Relaxed crystal structures

Sc5O5N (Cm), relaxed in r2SCAN:
{"group": "Cm", "cell": {"a": 5.412, "b": 9.394, "c": 5.382, "beta": 109.45}, "sites": [["Sc", "2a", 0, 0, 0], ["Sc", "4b", -0.007, 0.343, 0], ["Sc", "4b", 0.004, 0.1637, 0.5071], ["N", "2a", 0.2352, 0, 0.7583], ["O", "2a", 0.7608, 0, 0.2463], ["O", "4b", 0.2335, 0.176, 0.2398], ["O", "4b", 0.7621, 0.1755, 0.7646]]}

Sc2O (Fd-3m), relaxed in r2SCAN:
{"group": "Fd-3m", "origin": 2, "cell": {"a": 9.059}, "sites": [["Sc", "32e", 0.2448, 0.2448, 0.2448], ["O", "16c", 0, 0, 0]]}
